Relaxed structures: GaAs0.5Sb0.5/Al0.3125Ga0.6875As0.9375Sb0.0625 on InP(001)

Each layer is strained to the substrate's lattice, and an alloy is one quasirandom cell.

A superlattice of the two layers (Al9As36Ga39Sb12), relaxed in r2SCAN:
96
Lattice="8.3226 0 0 0 8.3226 0 0 0 34.1006" pbc="T T T"
Ga 8.25 4.132 0.728
Ga 8.313 0.035 0.789
Ga 4.261 4.063 0.839
Ga 4.169 0.087 0.893
As 2.047 0.044 2.222
As 6.274 0.034 2.221
As 6.289 4.124 2.227
Sb 2.059 4.137 2.266
Ga 6.314 6.247 3.553
Ga 6.282 2.07 3.651
Ga 1.991 6.367 3.657
Ga 2.055 1.973 3.753
As 4.199 2.035 5.054
As 8.296 2.047 5.1
Sb 4.185 6.271 5.101
As 8.283 6.282 5.051
Ga 8.317 4.171 6.396
Ga 4.164 4.031 6.49
Ga 8.23 8.321 6.505
Ga 4.273 0.114 6.599
Sb 2.06 0.033 8.036
As 6.282 0.043 8.016
Sb 2.048 4.122 8.024
Sb 6.271 4.135 8.023
Ga 6.243 6.363 9.435
Ga 6.346 1.975 9.547
Ga 2.087 6.238 9.553
Ga 1.962 2.078 9.664
Sb 4.192 2.048 11.078
As 8.276 2.036 11.08
Sb 4.205 6.281 11.076
Sb 8.285 6.269 11.066
Ga 8.207 4.049 12.491
Ga 8.315 0.095 12.608
Ga 4.296 4.163 12.598
Ga 4.16 0.005 12.712
As 2.043 0.038 14.04
As 6.273 0.027 14.038
Sb 2.056 4.141 13.975
As 6.287 4.131 14.035
Ga 6.351 6.245 15.376
Ga 1.957 6.327 15.428
Ga 2.084 2.016 15.517
Ga 6.243 2.074 15.46
As 8.309 2.062 16.848
Sb 4.167 6.252 16.849
As 4.177 2.063 16.888
As 8.303 6.256 16.892
Ga 8.319 4.121 18.222
Al 8.302 0.031 18.252
Al 4.159 4.062 18.325
Al 4.178 0.091 18.356
As 2.043 0.036 19.642
As 2.044 4.126 19.644
As 6.275 4.13 19.646
As 6.277 0.034 19.676
Al 1.971 6.243 20.955
Ga 6.337 6.236 20.988
Ga 2.047 2.081 21.078
Ga 6.272 2.088 21.086
As 4.158 2.083 22.439
As 0.004 6.24 22.443
Sb 4.155 6.237 22.424
As 0.001 2.083 22.482
Ga 8.32 0.001 23.842
Ga 8.322 4.16 23.843
Ga 4.164 0.086 23.889
Ga 4.162 4.074 23.892
As 2.072 0.014 25.235
As 6.251 0.012 25.242
As 2.072 4.148 25.233
As 6.25 4.148 25.24
Ga 2.067 2.085 26.612
Ga 6.255 2.082 26.614
Ga 2.082 6.239 26.593
Al 6.238 6.239 26.598
As 0.002 2.081 27.974
As 4.16 2.083 27.982
As 0 6.241 27.969
As 4.159 6.24 27.974
Al 0.01 0.014 29.325
Ga 8.322 4.144 29.334
Al 4.157 4.164 29.347
Al 4.151 8.319 29.338
As 2.069 0.013 30.707
As 6.253 0.011 30.663
As 2.068 4.151 30.713
As 6.251 4.156 30.706
Ga 6.33 6.266 32.036
Ga 2.083 2.083 32.117
Ga 6.237 2.061 32.081
Al 1.974 6.243 32.051
As 4.179 2.064 33.502
As 8.304 2.069 33.458
Sb 4.173 6.249 33.51
As 8.305 6.257 33.502
